Relaxed structures: CdCl2 on arsenene

In the stack, the two sheets are strained by up to about 3% to share a cell.

The stack (As26Cd12Cl24), relaxed in r2SCAN+rVV10:
62
Lattice="13.0579 0 0 -6.5289 11.3084 0 0 0 21.8364" pbc="T T F"
As 13.055 0.001 7
As 9.539 0.869 7.008
As 6.026 1.739 7.011
As 2.509 2.613 7.007
As -1.009 3.482 7.007
As 8.539 4.349 7.011
As 5.021 5.218 7.009
As 1.506 6.087 7.01
As -2.008 6.961 7.009
As 7.536 7.827 7.003
As 4.017 8.693 7.005
As 0.505 9.569 7.01
As -3.01 10.442 7.004
As 7.534 0.287 8.376
As 4.013 1.164 8.37
As 0.496 2.03 8.366
As 10.044 2.897 8.374
As 6.53 3.77 8.375
As 3.01 4.639 8.376
As -0.504 5.51 8.376
As 9.045 6.384 8.371
As 5.529 7.247 8.368
As 2.011 8.115 8.375
As -1.505 8.994 8.372
As -5.022 9.861 8.359
As 4.519 10.723 8.364
Cl 4.665 0.164 11.904
Cl 11.193 0.176 11.91
Cl 1.405 2.054 11.909
Cl 7.928 2.056 11.898
Cl -1.863 3.943 11.901
Cl 4.663 3.941 11.9
Cl 1.399 5.825 11.898
Cl 7.922 5.821 11.903
Cl -1.869 7.703 11.902
Cl 4.656 7.713 11.907
Cl -5.133 9.592 11.918
Cl 1.396 9.598 11.9
Cd 0.31 0.171 13.388
Cd 6.84 0.17 13.384
Cd 3.575 2.055 13.384
Cd 10.103 2.056 13.384
Cd 0.31 3.941 13.385
Cd 6.839 3.939 13.384
Cd -2.954 5.824 13.384
Cd 3.574 5.824 13.384
Cd 0.311 7.709 13.383
Cd 6.839 7.708 13.386
Cd -2.953 9.593 13.387
Cd 3.574 9.593 13.386
Cl 2.487 0.17 14.866
Cl 9.015 0.169 14.865
Cl -0.777 2.054 14.866
Cl 5.752 2.053 14.864
Cl 2.487 3.941 14.865
Cl 9.017 3.94 14.864
Cl -0.778 5.824 14.865
Cl 5.75 5.824 14.865
Cl -4.041 7.707 14.866
Cl 2.486 7.707 14.865
Cl -0.777 9.593 14.865
Cl 5.751 9.594 14.866
